Relaxed point defects in NaWO3 (Im-3)

Each is one defect in a periodic cell, named by the atoms that it adds and removes. Nearby atoms may have rearranged, and its site needn't be the most stable one. Unless it was free, the lattice is the bulk crystal's, which may come from another functional.

One O vacancy (Na16O47W16), relaxed in r2SCAN:
79
Lattice="-7.714 -7.714 0 -7.714 0 7.714 15.4281 15.4281 -15.4281" pbc="T T T"
W 9.48 9.647 -13.506
O 5.611 5.96 -11.573
O 5.842 9.473 -11.582
Na 11.551 11.562 -11.591
O 9.814 13.657 -11.574
O 9.489 11.568 -9.821
W 1.932 5.784 -9.641
W 5.782 5.787 -9.643
O 7.714 9.472 -9.614
W 5.786 9.644 -9.642
W 9.642 9.644 -9.642
O 3.857 5.611 -9.489
O 2.09 7.715 -9.459
O 5.617 7.718 -9.471
Na 0 0.025 -7.677
O 1.902 2.111 -7.708
Na 0 3.799 -7.678
O 1.763 5.619 -7.71
Na 3.831 7.746 -7.67
O 5.812 9.825 -7.708
Na 3.835 11.538 -7.676
O 5.951 13.333 -7.71
O 1.868 7.723 -5.96
O 5.687 7.721 -5.966
O 3.857 5.717 -5.949
W -1.928 5.785 -5.782
W 1.928 5.785 -5.782
W 5.786 5.79 -5.788
W 5.729 9.644 -5.787
O 3.81 9.71 -5.845
O 0 1.862 -5.728
O -1.904 3.851 -5.602
O 1.904 3.851 -5.602
O 0 5.784 -5.598
O -2.1 -1.771 -3.86
Na 0 0.046 -3.908
O -2.029 1.748 -3.864
Na 0 3.808 -3.909
O 2.103 5.96 -3.859
Na 0 7.696 -3.856
Na 3.831 7.765 -3.88
O 1.872 9.473 -3.868
O 0 1.746 -2.066
O -1.772 3.854 -2.106
O 1.772 3.854 -2.106
O 0 5.955 -2.074
W -5.782 -1.927 -1.929
W -1.932 -1.93 -1.927
W -1.927 1.926 -1.934
O -3.855 2.093 -1.888
O -3.857 -2.103 -1.775
O -5.617 0.004 -1.757
O -2.09 0.001 -1.745
O -5.954 -5.616 -0.001
O -5.947 -2.092 0.001
Na -3.831 0.032 0.044
O -1.76 2.098 -0.001
Na -3.835 3.824 0.038
Na 0 3.873 -0.039
O -1.767 5.622 0.001
O -5.687 0.007 1.748
O -3.857 -1.997 1.765
O -1.868 0.009 1.754
W -9.48 -5.781 1.923
W -5.786 -1.924 1.926
W -5.729 1.93 1.927
O -3.81 1.996 1.869
O -9.478 -3.857 2.094
O -5.951 -3.857 2.094
O -7.714 -1.765 2.089
Na -11.545 -7.663 3.834
O -5.685 1.748 3.85
Na -3.837 3.848 3.837
Na -7.714 -3.819 3.869
O -9.489 -3.86 5.607
O -7.714 -1.759 5.633
O -11.573 -5.621 5.827
W -5.787 1.926 5.78
Na -7.714 -0.031 7.665
